Relaxed structures from a DFT study of gaseous TeH(SH); name: hydrido(sulfanyl)tellurium

They can include metastable forms and fragments. An ion may have rearranged or come apart. Learned potentials proposed many of the starting structures.

The neutral form of TeH(SH) (2 H, 1 S and 1 Te atoms, singlet), relaxed in ωB97X-D3(BJ):
4
pbc="F F F"
Te -0.446 1.19 -0.256
H -1.816 0.359 0.158
S 0.903 -0.723 -0.579
H 1.359 -0.826 0.676

The cation of TeH(SH) (2 H, 1 S and 1 Te atoms, charge +1, doublet), relaxed in ωB97X-D3(BJ):
4
pbc="F F F"
Te -0.631 0.979 0.08
H -1.971 0.034 -0.144
S 0.739 -0.865 -0.058
H 1.864 -0.148 0.123

The anion of TeH(SH) (2 H, 1 S and 1 Te atoms, charge -1, doublet), relaxed in ωB97X-D3(BJ):
4
pbc="F F F"
Te -0.565 1.457 -0.142
H -1.843 0.439 0.104
S 1.037 -0.95 -0.629
H 1.37 -0.947 0.667
